Relaxed point defects in AlSbO4 (I41md)

Each is one defect in a periodic cell, named by the atoms that it adds and removes. Nearby atoms may have rearranged, and its site needn't be the most stable one. Unless it was free, the lattice is the bulk crystal's, which may come from another functional.

One Al vacancy (Al15O64Sb16, charge -3), loosely relaxed in r2SCAN:
95
Lattice="6.4177 -6.4177 5.9514 6.4177 6.4177 5.9514 -6.4177 -6.4177 5.9514" pbc="T T T"
O 1.285 0.001 1.522
O 0.002 -2.008 2.939
Sb 0.003 0.002 2.941
O 3.256 -1.285 3.025
O 3.255 1.287 3.025
O -1.98 -3.199 4.427
O 1.984 -3.2 4.426
O 4.415 -3.2 4.409
Al 3.2 0.001 4.418
O 4.415 3.202 4.409
Sb 0.002 -3.202 4.504
O 1.269 0.001 4.49
O -3.153 -5.192 5.908
O 3.159 -5.192 5.907
O 3.211 -1.224 5.906
Al 0.002 0.001 5.913
O 3.213 1.226 5.906
O 0.002 -4.479 5.99
O 6.418 -4.379 6.005
Sb -3.22 -3.22 5.993
Sb 3.223 -3.22 5.992
O 0.002 -1.936 5.99
O 6.42 -1.869 5.979
O 6.419 1.872 5.981
Sb 3.222 3.222 5.991
O 6.421 4.38 6.003
O -1.224 -6.418 7.398
O 1.227 -6.417 7.398
Al 0.002 -3.196 7.413
Al 6.419 -3.208 7.377
O 1.213 0.002 7.401
O 5.189 -0.001 7.395
O 7.65 0.001 7.395
Al 6.419 3.212 7.378
Sb -3.243 -6.416 7.487
Sb 3.245 -6.417 7.486
O 5.136 -6.419 7.473
O -1.932 -3.197 7.47
O 1.936 -3.197 7.469
O 4.477 -3.207 7.482
Sb 3.184 0.001 7.486
O 4.478 3.213 7.48
O 0.003 -8.405 8.894
O 0.001 -4.431 8.893
O 6.419 -4.407 8.89
Al -3.208 -3.212 8.887
Al 3.211 -3.212 8.887
O 0.004 -2.006 8.882
O 6.42 -1.982 8.882
O 3.292 -1.294 8.938
O 9.545 -1.294 8.937
O 3.299 1.298 8.936
O 9.544 1.297 8.937
O 6.419 1.984 8.883
O 3.166 -7.702 8.976
Sb 0.002 -6.418 8.971
O 3.167 -5.131 8.976
Sb 6.419 0.001 8.957
Sb 0.001 0.001 9.096
O 1.426 0.01 10.295
O 2.006 -9.62 10.36
O -1.277 -6.416 10.445
O 1.281 -6.416 10.445
Al 3.221 -6.417 10.37
O 5.152 -6.417 10.441
O 2.006 -3.217 10.361
O 4.437 -3.216 10.377
O 8.401 -3.217 10.377
Al 3.211 0.002 10.359
O 5.154 0 10.45
O 7.684 0.001 10.449
Al 9.629 0.001 10.359
Sb 0.002 -9.646 10.483
Sb 0.001 -3.191 10.482
Sb 6.42 -3.214 10.455
O 3.209 -7.642 11.857
Al 0.002 -6.417 11.861
O 3.21 -5.192 11.857
O 6.419 -4.48 11.941
Sb 3.198 -3.196 11.943
O 6.42 -1.936 11.941
O 3.261 -1.224 11.859
O 9.576 -1.224 11.859
Al 6.42 0.001 11.867
O 1.944 -9.626 13.433
Sb 3.237 -6.417 13.438
O 5.208 -6.418 13.352
O 1.944 -3.207 13.433
O 4.485 -3.218 13.421
Al 6.419 -3.22 13.364
O 8.353 -3.219 13.421
O 6.417 -4.41 14.832
Al 3.21 -3.203 14.838
Al 9.63 -3.203 14.838
O 4.995 -6.415 16.248

One Al vacancy (Al15O64Sb16, charge -2, atomic moments summing to 0.9 μB), loosely relaxed in r2SCAN:
95
Lattice="6.4177 -6.4177 5.9514 6.4177 6.4177 5.9514 -6.4177 -6.4177 5.9514" pbc="T T T"
O 1.283 0.001 1.513
O 0.003 -2.008 2.935
Sb 0.002 0.002 2.94
O 3.254 -1.285 3.024
O 3.255 1.288 3.025
O -1.982 -3.201 4.423
O 1.985 -3.201 4.423
O 4.421 -3.203 4.415
Al 3.198 0.001 4.418
O 4.421 3.206 4.416
Sb 0.002 -3.2 4.503
O 1.269 0.001 4.486
O -3.159 -5.192 5.906
O 3.164 -5.192 5.905
O 3.21 -1.224 5.906
Al 0.002 0.001 5.903
O 3.21 1.225 5.907
O 0.002 -4.478 5.988
O 6.419 -4.393 5.998
Sb -3.211 -3.217 5.992
Sb 3.215 -3.217 5.992
O 0.002 -1.934 5.989
O 6.42 -1.876 5.985
O 6.419 1.88 5.986
O 6.421 4.397 5.996
O -1.224 -6.418 7.398
O 1.227 -6.417 7.397
Al 0.002 -3.194 7.408
Al 6.419 -3.205 7.389
O 1.215 0.001 7.401
O 5.189 0.001 7.396
O 7.65 0.002 7.396
Al 6.419 3.207 7.391
Sb -3.238 -6.416 7.489
Sb 3.242 -6.416 7.489
O 5.139 -6.418 7.463
O -1.93 -3.194 7.473
O 1.934 -3.194 7.473
O 4.479 -3.209 7.475
Sb 3.19 -0.001 7.482
O 4.48 3.211 7.475
O 0.002 -8.406 8.888
O 0.001 -4.43 8.886
O 6.419 -4.408 8.887
Al -3.207 -3.217 8.887
Al 3.211 -3.216 8.888
O 0.002 -1.997 8.892
O 6.42 -1.98 8.884
O 3.276 -1.291 8.944
O 9.562 -1.291 8.944
O 3.275 1.293 8.944
O 9.565 1.293 8.945
O 6.419 1.981 8.885
O 3.167 -7.703 8.976
Sb 0.002 -6.418 8.969
O 3.167 -5.13 8.976
Sb 6.419 0.001 8.958
Sb 0.002 0.001 9.058
O 1.415 0.008 10.313
O 2.001 -9.622 10.367
O -1.276 -6.416 10.446
O 1.279 -6.415 10.446
Al 3.223 -6.417 10.369
O 5.152 -6.417 10.437
O 2 -3.213 10.367
O 4.436 -3.215 10.374
O 8.403 -3.216 10.374
Al 3.233 0 10.367
O 5.156 0.001 10.45
O 7.683 0.001 10.449
Al 9.605 -0.001 10.367
Sb 0.002 -9.621 10.476
Sb 0.001 -3.215 10.472
Sb 6.42 -3.215 10.454
O 3.211 -7.642 11.857
Al 0.002 -6.417 11.861
O 3.212 -5.193 11.858
O 6.419 -4.482 11.941
Sb 3.208 -3.2 11.943
Sb 9.631 -3.2 11.943
O 6.42 -1.938 11.939
O 3.255 -1.225 11.858
O 9.583 -1.225 11.858
Al 6.419 0.001 11.868
O 1.941 -9.626 13.427
Sb 3.232 -6.418 13.433
O 5.206 -6.418 13.353
O 1.941 -3.209 13.426
O 4.487 -3.221 13.425
Al 6.419 -3.221 13.36
O 8.351 -3.221 13.425
O 6.418 -4.418 14.843
Al 3.211 -3.197 14.84
Al 9.628 -3.198 14.84
O 5.006 -6.412 16.264

One Sb vacancy (Al16O64Sb15, charge -5), loosely relaxed in r2SCAN:
95
Lattice="6.4177 -6.4177 5.9514 6.4177 6.4177 5.9514 -6.4177 -6.4177 5.9514" pbc="T T T"
Al 0.001 0 0.096
O 1.274 0 1.336
O 0.001 -2.015 2.911
O -2.013 -3.194 4.422
O 2.014 -3.194 4.423
O 4.44 -3.226 4.413
Sb 0 -3.08 4.441
Al 3.125 -0.001 4.422
O 4.44 3.224 4.413
O 1.427 -0.003 4.687
Al 0 -0.001 5.65
O -3.136 -5.183 5.88
O 3.137 -5.183 5.88
O 0.001 -4.447 5.93
O 3.336 -1.251 5.946
O 3.335 1.25 5.945
O 6.418 -4.466 5.968
Sb -3.203 -3.218 5.992
Sb 3.204 -3.218 5.992
O -0.001 -1.937 6.017
O 6.418 -1.939 5.998
O 6.419 1.939 5.998
O 6.418 4.466 5.968
O 5.145 -6.418 7.287
O -1.237 -6.418 7.382
O 1.238 -6.418 7.382
Al 6.418 -3.289 7.45
Al 0 -3.205 7.366
O 1.232 -0.001 7.427
O 5.194 0 7.394
O 7.642 0 7.394
Sb -3.317 -6.418 7.492
Sb 3.318 -6.418 7.491
O -1.927 -3.192 7.477
O 1.928 -3.191 7.477
O 4.467 -3.24 7.473
Sb 3.196 -0.001 7.474
O 4.467 3.239 7.473
Al 6.418 3.289 7.45
O 0.001 -8.411 8.868
Sb 0 -6.418 8.947
O 0.001 -4.425 8.868
O 6.419 -4.403 8.862
Al -3.214 -3.241 8.889
Al 3.215 -3.241 8.889
O 0.001 -2 8.885
O 6.418 -1.95 8.882
O 6.418 1.949 8.882
O -3.125 -7.704 8.961
O 3.127 -7.703 8.961
O -3.127 -5.133 8.961
O 3.127 -5.133 8.96
O 3.229 -1.281 8.962
O 9.608 -1.281 8.962
Sb 0.001 -0.001 8.976
Sb 6.418 -0.001 8.969
O 3.228 1.281 8.962
O 9.607 1.28 8.962
O 1.979 -9.643 10.364
O -1.261 -6.418 10.443
O 1.263 -6.418 10.443
Al 3.293 -6.418 10.374
Sb 6.418 -3.339 10.392
O 1.979 -3.194 10.365
O 4.404 -3.226 10.374
O 8.432 -3.225 10.374
O 1.284 -0.001 10.443
Al 3.219 -0.001 10.379
Al 9.617 -0.001 10.379
Sb 0.001 -9.621 10.463
Sb 0 -3.215 10.462
O 5.143 -0.001 10.451
O 7.693 -0.001 10.451
O 4.991 -6.419 10.637
O 3.282 -1.235 11.832
O 9.555 -1.236 11.832
O 3.084 -7.669 11.897
Al 0.001 -6.418 11.861
O 3.084 -5.168 11.897
Sb 3.215 -3.2 11.943
Sb 9.622 -3.201 11.944
O 6.418 -1.971 11.881
Al 6.418 0 11.854
O 6.419 -4.483 11.968
Al 6.418 -3.215 13.317
O 1.951 -9.657 13.425
Sb 3.223 -6.418 13.425
O 5.188 -6.418 13.378
O 1.952 -3.179 13.424
O 4.491 -3.228 13.429
O 8.345 -3.227 13.429
O 6.419 -4.419 14.837
Al 3.204 -3.178 14.84
Al 9.633 -3.177 14.84
O 5.134 -6.418 16.394

One Sb vacancy (Al16O64Sb15, charge -4, atomic moments summing to 0.9 μB), loosely relaxed in r2SCAN:
95
Lattice="6.4177 -6.4177 5.9514 6.4177 6.4177 5.9514 -6.4177 -6.4177 5.9514" pbc="T T T"
Al 0.001 0 0.103
O 1.271 0.001 1.352
O 0 -2.013 2.923
O -2.011 -3.194 4.42
O 2.012 -3.194 4.419
O 4.438 -3.215 4.415
Sb 0 -3.101 4.442
Al 3.178 0.001 4.407
O 4.438 3.215 4.414
O 1.399 -0.019 4.695
Al 0 -0.002 5.78
O -3.139 -5.183 5.878
O 3.14 -5.184 5.877
O 0.001 -4.446 5.933
O 3.275 -1.235 5.926
O 3.284 1.236 5.927
O 6.419 -4.467 5.971
Sb -3.2 -3.221 5.989
Sb 3.201 -3.221 5.988
O 0 -1.93 6.014
O 6.418 -1.936 5.996
O 6.418 1.936 5.996
O 6.418 4.467 5.97
O 5.148 -6.417 7.303
O -1.24 -6.417 7.381
O 1.241 -6.417 7.381
Al 0 -3.206 7.371
O 1.227 0 7.416
O 5.192 -0.002 7.385
O 7.645 -0.002 7.385
Sb -3.316 -6.418 7.481
Sb 3.317 -6.418 7.481
Al 6.418 -3.294 7.452
O -1.927 -3.194 7.476
O 1.928 -3.194 7.476
O 4.466 -3.224 7.468
Sb 3.204 0.002 7.479
O 4.466 3.226 7.469
Al 6.418 3.291 7.451
O 0.001 -8.41 8.871
Sb 0.001 -6.419 8.938
O 0.001 -4.427 8.872
O 6.418 -4.411 8.88
Al -3.212 -3.237 8.888
Al 3.213 -3.237 8.887
O 0.001 -1.996 8.884
O 6.419 -1.949 8.875
O 6.418 1.947 8.876
O -3.142 -7.698 8.964
O 3.144 -7.698 8.964
O -3.149 -5.137 8.965
O 3.15 -5.137 8.965
O 3.222 -1.28 8.959
O 9.615 -1.28 8.959
Sb 0.001 0 8.988
Sb 6.418 0 8.967
O 3.222 1.281 8.96
O 9.614 1.281 8.96
O 1.98 -9.633 10.366
O -1.262 -6.418 10.44
O 1.263 -6.418 10.44
Al 3.241 -6.417 10.358
Sb 6.418 -3.313 10.395
O 1.98 -3.203 10.365
O 4.407 -3.225 10.371
O 8.429 -3.225 10.371
O 1.286 0 10.445
Al 3.218 0 10.379
O 5.143 -0.001 10.446
O 7.694 -0.001 10.446
Al 9.618 0 10.379
Sb 0.001 -9.622 10.464
Sb 0 -3.214 10.464
O 5.02 -6.436 10.647
O 3.279 -1.235 11.829
O 9.558 -1.235 11.829
O 3.144 -7.653 11.878
Al 0.001 -6.418 11.859
O 3.135 -5.181 11.879
Sb 3.217 -3.198 11.94
Sb 9.62 -3.198 11.94
O 6.418 -1.971 11.886
Al 6.418 0.001 11.852
O 6.419 -4.489 11.961
Al 6.418 -3.215 13.322
O 1.953 -9.642 13.42
Sb 3.215 -6.416 13.431
O 5.192 -6.418 13.367
O 1.953 -3.191 13.42
O 4.491 -3.226 13.427
O 8.345 -3.225 13.427
O 6.418 -4.422 14.836
Al 3.205 -3.179 14.839
Al 9.631 -3.179 14.839
O 5.133 -6.418 16.396

One interstitial O atom (Al16O65Sb16, charge -2), loosely relaxed in r2SCAN:
97
Lattice="6.4177 -6.4177 5.9514 6.4177 6.4177 5.9514 -6.4177 -6.4177 5.9514" pbc="T T T"
O 1.225 -0.007 1.42
O 0.046 -2.005 2.945
O 3.219 -1.289 2.996
O 3.227 1.278 3.002
O -1.967 -3.232 4.416
O 2.015 -3.229 4.405
O 4.451 -3.208 4.398
O 1.22 -0.031 4.427
Al 3.158 0.008 4.4
O 4.478 3.202 4.42
Sb 0.028 -3.204 4.486
O -3.191 -5.21 5.897
O 3.256 -5.181 5.89
O 3.171 -1.202 5.864
Al 0.007 -0.023 5.858
O 3.206 1.231 5.9
O 0.02 -4.496 5.964
O 6.39 -4.543 5.99
Sb -3.18 -3.22 5.989
Sb 3.229 -3.193 5.974
O 0.015 -1.955 5.984
O 6.421 -1.99 5.999
Sb 3.253 3.247 6.004
O 5.257 -7.088 7.18
O 1.265 -6.473 7.371
O -1.209 -6.44 7.393
Al 6.403 -3.273 7.429
Al 0.027 -3.233 7.377
O 1.946 -3.218 7.442
O 4.47 -2.979 7.439
O 1.226 -0.02 7.374
O 5.198 -0.018 7.385
O 7.642 -0.037 7.401
Al 6.453 3.219 7.385
Sb -3.211 -6.426 7.48
Sb 3.394 -6.339 7.538
O -1.907 -3.228 7.47
Sb 3.214 -0.015 7.469
O 4.523 3.151 7.474
O 4.846 -5.145 8.223
O 0.017 -8.455 8.881
Sb 0.068 -6.462 8.947
Sb 6.26 -6.355 8.871
O 0.003 -4.471 8.851
O 6.836 -4.37 8.95
Al 3.23 -3.315 8.875
Al -3.198 -3.223 8.889
O 0.032 -2.03 8.861
O 6.419 -1.986 8.895
Sb 0.014 -0.045 8.948
O 6.441 1.967 8.873
Al 3.233 3.216 8.882
O 3.237 -7.701 8.976
O 3.203 -1.278 8.962
O 9.643 -1.292 8.962
Sb 6.42 -0.013 8.969
O 3.226 1.266 8.953
O 9.648 1.256 8.967
O 2.731 -5.175 9.069
O 2.006 -9.652 10.37
O -1.269 -6.441 10.411
Al 3.154 -6.437 10.386
Sb 0.049 -3.293 10.423
O 4.469 -3.277 10.357
O 2.033 -3.182 10.36
O 8.47 -3.151 10.407
O 1.292 -0.008 10.427
Al 3.223 -0.015 10.36
O 7.703 -0.006 10.44
Al 9.634 -0.025 10.397
Sb 0.018 -9.669 10.469
O 1.239 -6.56 10.508
O 5.105 -6.449 10.494
Sb 6.478 -3.225 10.462
O 5.156 -0.009 10.455
Al 0.023 -0.123 11.837
O 3.219 -7.656 11.87
Al -0.027 -6.475 11.857
O 3.18 -5.21 11.876
O 0.028 -4.545 11.926
O 6.452 -4.502 11.947
Sb 3.232 -3.222 11.93
O 0.191 -2.041 11.853
O 6.425 -1.956 11.939
O 3.237 -1.235 11.852
O 9.566 -1.203 11.87
Al 6.459 -0.019 11.876
O 5.203 -6.439 13.336
O 1.968 -9.611 13.395
Sb 3.213 -6.435 13.439
O 1.969 -3.237 13.426
O 4.508 -3.235 13.415
Al 6.451 -3.237 13.353
O 8.38 -3.229 13.433
O 6.431 -4.468 14.835
Al 3.231 -3.22 14.827
O 5.161 -6.486 16.374

One interstitial O atom (Al16O65Sb16, charge -1, atomic moments summing to 0.9 μB), loosely relaxed in r2SCAN:
97
Lattice="6.4177 -6.4177 5.9514 6.4177 6.4177 5.9514 -6.4177 -6.4177 5.9514" pbc="T T T"
O 1.216 0.001 1.428
O 0.051 -2.007 2.947
O 3.215 -1.288 2.999
O 3.221 1.271 3.008
O -1.965 -3.227 4.415
O 2.015 -3.227 4.42
O 4.451 -3.217 4.415
Al 3.184 -0.006 4.412
O 4.466 3.203 4.422
Sb 0.03 -3.214 4.499
O 1.252 -0.033 4.463
O -3.197 -5.206 5.902
O 3.227 -5.199 5.893
O 3.205 -1.222 5.89
Al 0.006 -0.01 5.878
O 3.21 1.219 5.903
O 0.015 -4.495 5.977
O 6.426 -4.529 5.98
Sb -3.18 -3.216 5.989
Sb 3.234 -3.211 5.993
O 6.418 -1.977 5.999
O 0.001 -1.945 5.981
O 6.437 1.879 5.977
Sb 3.236 3.223 5.998
O 5.242 -7.122 7.144
O 1.242 -6.458 7.387
O -1.214 -6.434 7.395
Al 6.44 -3.252 7.425
Al 0.016 -3.221 7.384
O 1.938 -3.199 7.45
O 1.23 -0.018 7.38
O 5.199 -0.018 7.391
O 7.644 -0.027 7.398
Al 6.457 3.193 7.387
Sb -3.208 -6.423 7.481
Sb 3.287 -6.393 7.504
O -1.912 -3.226 7.474
O 4.48 -3.094 7.492
Sb 3.215 -0.012 7.474
O 4.518 3.17 7.467
O 4.956 -5.352 7.95
O 0.013 -8.443 8.885
Sb 6.349 -6.401 8.92
O 0.015 -4.466 8.859
Al -3.198 -3.221 8.89
Al 3.188 -3.236 8.891
O 0.024 -2.022 8.87
O 6.43 -1.982 8.894
Sb 0.01 -0.035 8.948
O 6.436 1.973 8.877
Al 3.234 3.205 8.884
O 3.236 -7.697 8.973
Sb 0.033 -6.455 8.959
O 2.901 -5.143 9.033
O 6.714 -4.381 8.956
O 3.205 -1.277 8.965
O 9.639 -1.291 8.958
Sb 6.421 -0.01 8.968
O 3.229 1.267 8.956
O 9.646 1.258 8.965
O 2.01 -9.64 10.369
O -1.273 -6.441 10.428
Al 3.173 -6.418 10.38
Sb 0.034 -3.28 10.431
O 4.46 -3.259 10.358
O 2.016 -3.193 10.372
O 8.453 -3.178 10.395
O 1.295 -0.009 10.422
Al 3.224 -0.009 10.367
O 7.696 0.001 10.441
Al 9.629 -0.022 10.382
Sb 0.022 -9.66 10.466
O 1.252 -6.509 10.482
O 5.124 -6.412 10.464
Sb 6.463 -3.207 10.471
O 5.151 -0.01 10.454
Al 0.039 -0.084 11.821
O 3.224 -7.65 11.861
Al -0.012 -6.464 11.861
O 3.194 -5.207 11.869
O 6.448 -4.493 11.948
Sb 3.231 -3.22 11.939
O 0.169 -2.027 11.873
O 6.426 -1.944 11.95
O 3.225 -1.232 11.858
O 9.538 -1.221 11.853
Al 6.443 -0.012 11.87
O 5.202 -6.433 13.335
O 1.964 -9.619 13.405
Sb 3.213 -6.433 13.435
O 1.966 -3.241 13.43
O 4.505 -3.229 13.422
Al 6.444 -3.233 13.357
O 8.377 -3.226 13.436
O 6.432 -4.46 14.836
Al 3.229 -3.224 14.837
O 5.159 -6.47 16.378

One interstitial Al atom (Al17O64Sb16, charge +3), loosely relaxed in r2SCAN:
97
Lattice="6.4177 -6.4177 5.9514 6.4177 6.4177 5.9514 -6.4177 -6.4177 5.9514" pbc="T T T"
O 1.225 0.094 1.455
O 0.168 -1.958 2.807
O 2.967 -1.242 2.809
O 3.252 1.337 3.089
O 2.014 -3.209 4.386
O -1.954 -3.146 4.393
O 4.443 -3.147 4.418
Al 3.162 0.002 4.442
Sb 0.031 -3.201 4.516
O 1.238 0.022 4.48
O 4.476 3.287 4.478
O -3.178 -5.167 5.848
Al 6.353 -6.251 5.891
O 3.23 -5.188 5.902
O 3.166 -1.213 5.899
O 3.207 1.229 5.905
O 0.006 -4.485 5.973
O 6.393 -4.429 5.987
Sb 3.213 -3.199 6.001
O 0.024 -1.929 5.984
O 6.44 -1.916 5.993
O 6.345 1.881 5.956
O 6.59 4.423 6.164
O -1.167 -6.427 7.391
O 1.227 -6.388 7.4
O 5.2 -6.41 7.394
Al 0.026 -3.221 7.404
Al 6.425 -3.17 7.394
O 1.206 0.019 7.406
O 5.179 0.007 7.406
O 7.628 0.036 7.416
Al 6.15 2.946 7.399
Al 7.965 4.749 7.446
Sb 3.193 -6.399 7.484
Sb -3.05 -6.166 7.485
O -1.914 -3.247 7.469
O 1.934 -3.224 7.475
O 4.486 -3.173 7.472
Sb 3.186 0.007 7.485
O 4.411 3.209 7.492
O 0.032 -8.397 8.872
O 0.003 -4.434 8.905
O 6.406 -4.384 8.883
Al 3.207 -3.194 8.872
O 0.032 -1.992 8.913
O 6.453 -1.986 8.875
O 6.373 1.973 8.914
O 3.19 -7.683 8.953
Sb 0.043 -6.418 8.989
Sb 6.318 -6.31 9.019
O 3.238 -5.132 8.975
O 3.165 -1.272 8.971
O 9.628 -1.286 8.97
Sb 6.392 -0.029 8.986
O 9.672 1.23 8.988
O 3.198 1.28 8.971
O 4.469 -3.148 10.34
Sb 0.016 -9.587 10.45
O 1.998 -9.622 10.379
O -1.312 -6.499 10.4
Al 3.179 -6.431 10.371
O 2.024 -3.225 10.418
O 8.424 -3.201 10.354
Al 3.167 0 10.353
O 7.689 0.004 10.443
Al 9.622 -0.028 10.396
O 5.104 -6.458 10.485
O 1.274 -6.407 10.48
Sb 0.042 -3.214 10.468
Sb 6.458 -3.173 10.462
O 5.111 -0.062 10.48
O 1.249 0.005 10.493
Sb 3.235 -9.575 11.927
O 3.19 -7.627 11.865
Al -0.027 -6.459 11.865
Al 6.409 -6.418 11.89
O 3.24 -5.229 11.862
O 6.388 -4.477 11.917
Sb 3.349 -3.301 11.908
Sb 9.587 -3.205 11.938
O 9.61 -1.221 11.882
Al 6.455 0.005 11.854
O 6.437 -1.927 11.952
O 2.98 -1.267 12.057
O 1.968 -9.663 13.415
Sb 3.196 -6.441 13.446
O 5.186 -6.437 13.364
O 2 -3.362 13.424
O 4.523 -3.221 13.449
Al 6.453 -3.219 13.356
O 8.332 -3.23 13.425
Al 3.243 -9.568 14.848
Al 9.582 -3.205 14.848
Sb 6.41 -6.419 14.932
O 6.406 -4.43 14.862
Al 3.311 -3.363 14.876
O 5.139 -6.463 16.427

One interstitial Al atom (Al17O64Sb16, charge +2, atomic moments summing to 0.9 μB), loosely relaxed in r2SCAN:
97
Lattice="6.4177 -6.4177 5.9514 6.4177 6.4177 5.9514 -6.4177 -6.4177 5.9514" pbc="T T T"
O 1.218 0.097 1.456
O 0.172 -1.958 2.804
O 2.966 -1.252 2.821
O 3.257 1.347 3.116
O 2.013 -3.214 4.39
O -1.951 -3.135 4.385
O 4.446 -3.148 4.417
Al 3.159 -0.001 4.442
Sb 0.031 -3.199 4.515
O 1.238 0.024 4.491
O 4.478 3.292 4.478
O -3.172 -5.146 5.817
Al 6.353 -6.258 5.895
O 3.227 -5.186 5.896
O 3.166 -1.216 5.899
O 3.209 1.229 5.907
O 0.004 -4.485 5.975
O 6.394 -4.432 5.988
Sb 3.213 -3.201 5.999
O 0.023 -1.927 5.992
O 6.44 -1.918 5.997
O 6.344 1.878 5.961
O 6.594 4.427 6.168
O -1.156 -6.43 7.392
O 1.233 -6.389 7.396
O 5.187 -6.41 7.385
Al 0.022 -3.221 7.404
Al 6.427 -3.173 7.395
O 1.208 0.021 7.403
O 5.175 0.001 7.403
O 7.629 0.034 7.413
Al 6.161 2.949 7.4
Al 7.978 4.756 7.449
Sb 3.194 -6.4 7.481
Sb -3.045 -6.141 7.485
O -1.916 -3.246 7.473
O 1.934 -3.225 7.476
O 4.487 -3.175 7.473
Sb 3.186 0.006 7.485
O 4.416 3.209 7.494
O 0.033 -8.396 8.869
O -0.002 -4.438 8.899
O 6.41 -4.385 8.879
Al 3.206 -3.198 8.872
O 0.027 -1.987 8.901
O 6.457 -1.983 8.87
O 6.37 1.963 8.91
O 3.19 -7.684 8.957
Sb 0.042 -6.419 8.988
Sb 6.316 -6.314 9.018
O 3.237 -5.134 8.977
O 3.164 -1.273 8.973
O 9.627 -1.285 8.972
Sb 6.391 -0.03 8.986
O 9.67 1.233 8.992
O 3.199 1.278 8.971
O 4.479 -3.156 10.323
Sb 0.015 -9.588 10.448
O 1.991 -9.613 10.371
O -1.311 -6.503 10.406
Al 3.179 -6.43 10.373
O 2.019 -3.233 10.402
O 8.421 -3.198 10.354
Al 3.167 -0.002 10.358
O 7.689 0.001 10.446
Al 9.62 -0.027 10.396
O 5.102 -6.454 10.492
O 1.274 -6.408 10.483
Sb 0.044 -3.214 10.465
Sb 6.457 -3.174 10.461
O 5.111 -0.068 10.483
O 1.248 0.003 10.493
Sb 3.235 -9.574 11.923
O 3.188 -7.628 11.864
Al -0.028 -6.46 11.867
Al 6.409 -6.418 11.891
O 3.237 -5.229 11.862
O 6.388 -4.477 11.922
Sb 3.354 -3.296 11.903
Sb 9.589 -3.206 11.937
O 9.606 -1.226 11.876
Al 6.455 0.003 11.856
O 6.436 -1.929 11.954
O 2.982 -1.273 12.051
O 1.967 -9.662 13.418
Sb 3.195 -6.438 13.446
O 5.183 -6.434 13.361
O 1.993 -3.361 13.434
Al 6.449 -3.22 13.358
O 8.333 -3.23 13.427
O 4.528 -3.227 13.459
Al 9.584 -3.204 14.849
Al 3.243 -9.569 14.851
Sb 6.408 -6.42 14.93
O 6.408 -4.435 14.86
Al 3.306 -3.352 14.875
O 5.137 -6.463 16.429

One interstitial Sb atom (Al16O64Sb17, charge +3), loosely relaxed in r2SCAN:
97
Lattice="6.4177 -6.4177 5.9514 6.4177 6.4177 5.9514 -6.4177 -6.4177 5.9514" pbc="T T T"
O 1.401 -0.081 1.365
O -0.269 -2.247 2.941
Sb 1.324 -1.212 3
O 1.923 -3.001 4.3
O -2.046 -3.23 4.423
O 4.42 -3.233 4.425
O 4.441 3.197 4.434
Al 3.376 0.143 4.509
Sb -0.124 -3.418 4.56
O 1.452 -0.1 4.598
O -3.203 -5.125 5.799
O 3.065 -5.148 5.835
O -0.006 -2.006 5.931
O 3.308 -1.213 5.916
Al 0.029 -0.028 5.945
O 3.222 1.252 5.944
Sb 3.21 -3.177 6.003
O 6.425 -1.928 5.964
O 6.413 4.445 6.03
O 0.054 -4.564 6.059
O 5.054 -6.33 7.105
O -1.159 -6.419 7.387
O 1.208 -6.434 7.416
Sb 3.119 -6.436 7.369
Sb -3.054 -6.219 7.361
O -1.938 -3.238 7.432
Al 0.008 -3.204 7.419
Al 6.438 -3.163 7.374
O 1.235 -0.055 7.398
O 5.204 0.014 7.387
O 7.651 -0.046 7.404
Al 6.253 3.051 7.364
O 1.958 -3.217 7.5
O 4.506 -3.219 7.453
Sb 3.224 0.003 7.487
O 4.427 3.158 7.454
O -0.054 -8.398 8.892
O -3.138 -7.603 8.939
O 3.318 -7.631 8.934
O 3.499 -5.185 8.935
O 0.016 -4.441 8.892
O 6.433 -4.309 8.881
Al 3.267 -3.135 8.891
O -0.008 -2 8.882
O 6.396 -1.984 8.884
O 6.451 1.888 8.875
Sb 0.01 -6.421 8.986
Sb 5.601 -6.034 8.976
O -3.146 -5.112 8.959
O 3.259 -1.27 8.963
Sb 6.422 -0.057 8.959
Sb 0.007 -0.011 8.964
O 9.589 1.246 8.972
O 3.178 1.279 8.951
O 1.976 -9.552 10.338
O 8.414 -3.209 10.345
Al 3.219 0.003 10.337
Al 9.624 -0.027 10.348
O 1.294 -6.403 10.428
O 2.011 -3.202 10.367
O 4.452 -3.226 10.398
O 1.29 -0.05 10.436
O 7.693 -0.047 10.441
Sb 0.011 -9.638 10.453
O -1.228 -6.392 10.472
Al 3.116 -6.41 10.452
Sb 0.008 -3.204 10.457
Sb 6.445 -3.161 10.484
O 5.155 0.036 10.454
O 4.973 -6.309 10.777
O 9.576 -1.234 11.797
Al 6.444 -0.052 11.84
Al 0.018 -0.017 11.815
O 0.075 -10.905 11.934
Sb 3.159 -9.57 11.934
O 3.14 -7.62 11.871
Al 0.035 -6.436 11.887
O 3.042 -5.116 11.946
O 0.053 -4.515 11.925
O 6.511 -4.486 11.922
Sb 9.591 -3.2 11.926
O 3.311 -1.18 11.854
Sb 3.213 -3.144 11.951
O 6.411 -1.927 11.969
O 1.936 -9.63 13.435
Sb 3.214 -6.427 13.433
O 5.199 -6.415 13.36
O 4.493 -3.254 13.42
Al 6.446 -3.225 13.357
O 8.342 -3.143 13.43
O 1.927 -2.968 13.581
Al 3.236 -9.592 14.831
O 6.427 -4.434 14.832
Al 3.354 -3.397 14.843
Al 9.598 -3.216 14.825
O 3.234 -7.702 14.898
O 5.143 -6.412 16.377
